Relaxed structures: I4/m Nb4N5(001) on P4/nmm Ta2Se(001)

1 cell of Nb4N5(001) on 4 of Ta2Se(001), with [010] along [100]; the film is strained by −1.9% and −1.9% in the plane and +1.2% along its normal. The learned potential PET-MAD placed the film on the substrate, for up to three pairs of terminations. DFT then relaxed up to 6 Å on each side of the interface, with the rest of the substrate held and the rest of the film rigid, and the same atoms of each slab alone.

The interface (30 N, 24 Nb, 16 Se and 32 Ta atoms), relaxed in r2SCAN+rVV10:
102
Lattice="6.7328 0 0 0 6.7328 0 0 0 44.8" pbc="T T F"
Se 3.364 1.685 6.882
Se 6.73 1.685 6.882
Se 3.364 5.052 6.882
Se 6.73 5.052 6.882
Ta 1.68 3.363 8.091
Ta 5.046 3.363 8.091
Ta 1.68 6.729 8.091
Ta 5.046 6.729 8.091
Ta 0.001 1.684 9.694
Ta 3.367 1.684 9.694
Ta 0.001 5.05 9.694
Ta 3.367 5.05 9.694
Ta 1.683 0 11.212
Ta 5.05 0 11.212
Ta 1.683 3.366 11.212
Ta 5.05 3.366 11.212
Ta 0 1.683 12.839
Ta 3.366 1.683 12.839
Ta 0 5.05 12.839
Ta 3.366 5.05 12.839
Se 1.683 0 14.052
Se 5.05 0 14.052
Se 1.683 3.366 14.052
Se 5.05 3.366 14.052
Se 0 1.683 16.829
Se 3.366 1.683 16.829
Se 0 5.05 16.829
Se 3.366 5.05 16.829
Ta 1.683 0 18.042
Ta 5.05 0 18.042
Ta 1.683 3.366 18.042
Ta 5.05 3.366 18.042
Ta 0 1.683 19.669
Ta 3.366 1.683 19.669
Ta 0 5.05 19.669
Ta 3.366 5.05 19.669
Ta 5.052 0.002 21.196
Ta 1.681 3.365 21.196
Ta 5.048 3.369 21.196
Ta 1.685 6.731 21.196
Ta 0.001 1.684 22.812
Ta 3.367 1.684 22.792
Ta 0.001 5.051 22.834
Ta 3.367 5.051 22.812
Se 5.079 0.032 24.063
Se 1.656 3.337 24.064
Se 5.02 3.396 24.064
Se 1.715 6.706 24.064
N 3.375 1.693 26.692
N 0.627 0.401 26.915
N 6.123 2.985 26.914
N 2.083 4.441 26.914
N 4.666 5.678 26.916
Nb 5.367 0.884 27.011
Nb 1.382 2.502 27.011
Nb 4.184 3.685 27.011
Nb 2.566 6.434 27.011
N 5.389 1.076 29.044
N 1.361 2.31 29.046
N 3.991 3.707 29.046
N 2.758 6.412 29.046
Nb 0.697 0.245 29.084
Nb 6.053 3.141 29.083
Nb 1.927 4.371 29.083
N 0.009 5.06 29.087
Nb 4.822 5.748 29.085
Nb 5.297 0.991 31.169
N 3.375 1.694 31.209
Nb 1.452 2.396 31.17
Nb 4.079 3.614 31.17
Nb 2.672 6.505 31.171
N 0.637 0.375 31.264
N 6.113 3.011 31.264
N 2.058 4.431 31.263
N 4.695 5.688 31.263
Nb 0.714 0.257 33.384
N 5.418 1.07 33.364
N 1.328 2.317 33.365
Nb 6.034 3.126 33.388
N 4.002 3.745 33.366
Nb 1.938 4.352 33.382
N 0.011 5.058 33.371
Nb 4.814 5.768 33.378
N 2.749 6.378 33.367
Nb 5.305 1.025 35.528
N 3.377 1.692 35.491
Nb 1.447 2.364 35.525
Nb 4.043 3.62 35.528
Nb 2.706 6.497 35.532
N 0.638 0.311 35.553
N 6.114 3.079 35.556
N 1.991 4.432 35.555
N 4.758 5.688 35.553
Nb 0.773 0.342 37.534
Nb 5.98 3.041 37.539
Nb 2.026 4.296 37.538
Nb 4.728 5.822 37.535
N 5.461 1.035 37.724
N 1.288 2.35 37.725
N 4.037 3.778 37.724
N 2.722 6.338 37.726
N 0.011 5.06 37.925

The strained slab of I4/m Nb4N5(001) alone (30 N and 24 Nb atoms), relaxed in r2SCAN+rVV10:
54
Lattice="6.7328 0 0 0 6.7328 0 0 0 25.6" pbc="T T F"
N 3.375 1.698 7.124
N 0.641 0.417 7.37
N 6.111 2.977 7.369
N 2.096 4.432 7.37
N 4.654 5.696 7.37
Nb 5.366 0.924 7.547
Nb 1.384 2.471 7.547
Nb 4.149 3.688 7.548
Nb 2.602 6.439 7.548
N 5.382 1.075 9.54
N 1.368 2.319 9.541
N 3.997 3.705 9.542
N 2.753 6.423 9.542
Nb 0.694 0.245 9.588
Nb 6.056 3.149 9.586
Nb 1.922 4.379 9.585
N 0.009 5.064 9.585
Nb 4.827 5.749 9.587
Nb 5.296 1.004 11.656
N 3.375 1.698 11.706
Nb 1.454 2.391 11.659
Nb 4.072 3.617 11.66
Nb 2.68 6.51 11.66
N 0.64 0.373 11.763
N 6.111 3.021 11.763
N 2.056 4.431 11.761
N 4.699 5.696 11.762
Nb 0.714 0.261 13.876
N 5.419 1.074 13.856
N 1.329 2.321 13.857
Nb 6.034 3.13 13.879
N 4.003 3.749 13.858
Nb 1.938 4.356 13.874
N 0.011 5.061 13.863
Nb 4.815 5.772 13.87
N 2.749 6.382 13.859
N 0.638 0.315 16.045
Nb 5.306 1.029 16.019
N 3.378 1.696 15.982
Nb 1.448 2.368 16.017
N 6.114 3.083 16.047
Nb 4.043 3.624 16.02
N 1.992 4.436 16.047
N 4.758 5.692 16.045
Nb 2.707 6.501 16.024
Nb 0.774 0.346 18.026
Nb 5.98 3.045 18.031
Nb 2.027 4.3 18.03
Nb 4.729 5.826 18.027
N 5.461 1.039 18.215
N 1.289 2.354 18.217
N 4.037 3.782 18.216
N 2.723 6.343 18.218
N 0.012 5.064 18.417
